Relaxed surfaces of UAl2Ge (P4/mmm)

Miller indices refer to the conventional cell with roughly a = 4.2 Å, c = 4.4 Å. A slab's termination, or an adsorbate's site, needn't be the most stable one. Unless it was free, the lattice is the bulk crystal's, which may come from another functional.

A (111) slab (16 Al, 8 Ge and 8 U atoms), relaxed in r2SCAN:
32
Lattice="6.019 0 0 0.268 10.3966 0 0 0 22.778" pbc="T T F"
Al 4.497 0.844 7.677
Al 3.034 3.646 7.699
Al 1.621 6.042 7.677
Al 6.177 8.844 7.699
Ge 1.294 0.784 7.757
U 6.015 3.48 7.767
Ge 4.438 5.982 7.757
U 3.14 8.679 7.767
Al 5.88 1.646 10.136
U 2.874 1.737 10.147
Al 3.005 6.844 10.136
U 6.017 6.935 10.147
Ge 1.458 4.342 10.169
Al 4.432 4.34 10.175
Al 1.557 9.538 10.175
Ge 4.602 9.54 10.169
Al 2.747 0.056 12.642
Al 1.319 2.561 12.603
Ge 4.293 2.559 12.608
U 2.877 5.164 12.631
Al 5.89 5.255 12.642
Ge 1.417 7.757 12.608
Al 4.462 7.759 12.603
U 6.021 10.362 12.631
Ge 1.313 0.919 15.021
U 5.755 3.42 15.011
Ge 4.457 6.117 15.021
U 2.879 8.619 15.011
Al 4.13 0.858 15.101
Al 2.717 3.255 15.079
Al 1.254 6.057 15.101
Al 5.86 8.453 15.079

A (111) slab with F added as an adsorbate (16 Al, 1 F, 8 Ge and 8 U atoms, net moment 0.3 μB), relaxed in r2SCAN with the first 16 atoms held:
33
Lattice="6.019 0 0 0.268 10.3966 0 0 0 22.778" pbc="T T F"
Al 4.497 0.844 6.427
Al 3.034 3.646 6.449
Al 1.621 6.042 6.427
Al 6.177 8.844 6.449
Ge 1.294 0.784 6.507
U 6.015 3.48 6.517
Ge 4.438 5.982 6.507
U 3.14 8.679 6.517
Al 5.88 1.646 8.886
U 2.874 1.737 8.897
Ge 1.458 4.342 8.919
Al 4.432 4.34 8.925
Al 3.005 6.844 8.886
U 6.017 6.935 8.897
Al 1.557 9.538 8.925
Ge 4.602 9.54 8.919
Al 2.739 0.068 11.393
Al 1.287 2.569 11.367
Ge 4.324 2.574 11.367
U 2.865 5.166 11.383
Al 5.876 5.213 11.402
Al 4.476 7.746 11.358
Ge 1.416 7.762 11.353
U 6.014 10.366 11.378
Ge 1.373 0.887 13.714
Al 2.793 3.209 13.693
Ge 4.485 6.121 13.723
Al 4.111 0.845 13.825
Al 1.216 6.109 13.807
Al 5.877 8.471 13.814
U 2.89 8.601 13.766
U 5.804 3.416 13.97
F 5.934 3.429 16.008
